Relaxed crystal structures

AgMn2FeSe4 (I-42m), relaxed in r2SCAN:
{"group": "I-42m", "cell": {"a": 5.896, "c": 11.233}, "sites": [["Ag", "2a", 0, 0, 0], ["Fe", "2b", 0, 0, 0.5], ["Mn", "4d", 0, 0.5, 0.25], ["Se", "8i", 0.2686, 0.2686, 0.1259]]}

MnFe2Se4 (I-4), relaxed in r2SCAN:
{"group": "I-4", "cell": {"a": 5.652, "c": 10.782}, "sites": [["Mn", "2a", 0, 0, 0], ["Fe", "2b", 0, 0, 0.5], ["Fe", "2c", 0, 0.5, 0.25], ["Se", "8g", 0.2628, 0.2623, 0.131]]}

MnFe2TeSe3 (P1), relaxed in r2SCAN:
{"group": "P1", "cell": {"a": 5.8, "b": 5.736, "c": 6.851, "alpha": 64.3, "beta": 65.39, "gamma": 88.96}, "sites": [["Mn", "1a", 0, 0, 0], ["Fe", "1a", 0.5209, 0.5239, 0.0032], ["Fe", "1a", 0.7386, 0.2651, 0.5244], ["Te", "1a", 0.1404, 0.1291, 0.2816], ["Se", "1a", 0.6154, 0.6213, 0.2675], ["Se", "1a", 0.4023, 0.8849, 0.7499], ["Se", "1a", 0.868, 0.4018, 0.7521]]}

Rb2Mn3Se4 (C222), relaxed in r2SCAN:
{"group": "C222", "cell": {"a": 5.939, "b": 14.147, "c": 5.934}, "sites": [["Rb", "4k", 0.25, 0.25, 0.7525], ["Mn", "2b", 0, 0.5, 0], ["Mn", "2c", 0.5, 0, 0.5], ["Mn", "2d", 0, 0, 0.5], ["Se", "8l", 0.2578, 0.102, 0.2578]]}

CsMn2FeSe4 (P2), relaxed in r2SCAN:
{"group": "P2", "cell": {"a": 5.819, "b": 5.826, "c": 8.234, "beta": 111.64}, "sites": [["Cs", "1d", 0.5, 0.75, 0.5], ["Fe", "1c", 0.5, 0.49, 0], ["Mn", "1c", 0.5, -0.0087, 0], ["Mn", "1a", 0, 0.4845, 0], ["Se", "2e", 0.3634, 0.2556, 0.1855], ["Se", "2e", 0.8313, 0.7251, 0.1826]]}

TlMn2FeSe4 (P2), relaxed in r2SCAN:
{"group": "P2", "cell": {"a": 5.762, "b": 5.783, "c": 7.473, "beta": 111.08}, "sites": [["Tl", "1d", 0.5, 0.75, 0.5], ["Fe", "1c", 0.5, 0.5388, 0], ["Mn", "1c", 0.5, 1.0398, 0], ["Mn", "1a", 0, 0.5338, 0], ["Se", "2e", 0.3606, 0.3039, 0.2054], ["Se", "2e", 0.8318, 0.7752, 0.2027]]}

CsMnFe2Se4 (P2), relaxed in r2SCAN:
{"group": "P2", "cell": {"a": 5.818, "b": 5.522, "c": 8.39, "beta": 111.72}, "sites": [["Cs", "1d", 0.5, 0.75, 0.5], ["Fe", "1c", 0.5, 0.4872, 0], ["Fe", "1c", 0.5, 1.01, 0], ["Mn", "1a", 0, 0.5001, 0], ["Se", "2e", 0.3482, 0.2498, 0.183], ["Se", "2e", 0.8235, 0.744, 0.1815]]}

AgMn2FeSe4 (P-42m), relaxed in r2SCAN:
{"group": "P-42m", "cell": {"a": 5.92, "c": 5.647}, "sites": [["Ag", "1a", 0, 0, 0], ["Fe", "1d", 0.5, 0.5, 0], ["Mn", "2e", 0.5, 0, 0], ["Se", "4n", 0.2714, 0.2714, 0.2539]]}

AgMn2FeSe4 (I-42m), relaxed in r2SCAN:
{"group": "I-42m", "cell": {"a": 5.929, "c": 11.035}, "sites": [["Ag", "2a", 0, 0, 0], ["Fe", "2b", 0, 0, 0.5], ["Mn", "4c", 0, 0.5, 0], ["Se", "8i", 0.2719, 0.2719, 0.1297]]}

AgMn2FeSe4 (Pmn21), relaxed in r2SCAN:
{"group": "Pmn2_1", "cell": {"a": 8.252, "b": 7.012, "c": 6.77}, "sites": [["Ag", "2a", 0, 0.1616, 0], ["Fe", "2a", 0, 0.8228, 0.4937], ["Mn", "4b", 0.2485, 0.3323, 0.4927], ["Se", "2a", 0, 0.149, 0.3895], ["Se", "2a", 0, 0.8112, 0.8463], ["Se", "4b", 0.265, 0.3332, 0.8637]]}

AgMn2FeSe4 (I-4), relaxed in r2SCAN:
{"group": "I-4", "cell": {"a": 5.802, "c": 11.594}, "sites": [["Ag", "2a", 0, 0, 0], ["Mn", "2b", 0, 0, 0.5], ["Fe", "2c", 0, 0.5, 0.25], ["Mn", "2d", 0, 0.5, 0.75], ["Se", "8g", 0.2514, 0.2694, 0.133]]}

AgMn2FeSe4 (P-42m), relaxed in r2SCAN:
{"group": "P-42m", "cell": {"a": 5.876, "c": 5.713}, "sites": [["Ag", "1c", 0, 0, 0.5], ["Fe", "1d", 0.5, 0.5, 0], ["Mn", "2e", 0.5, 0, 0], ["Se", "4n", 0.2689, 0.2689, 0.2454]]}
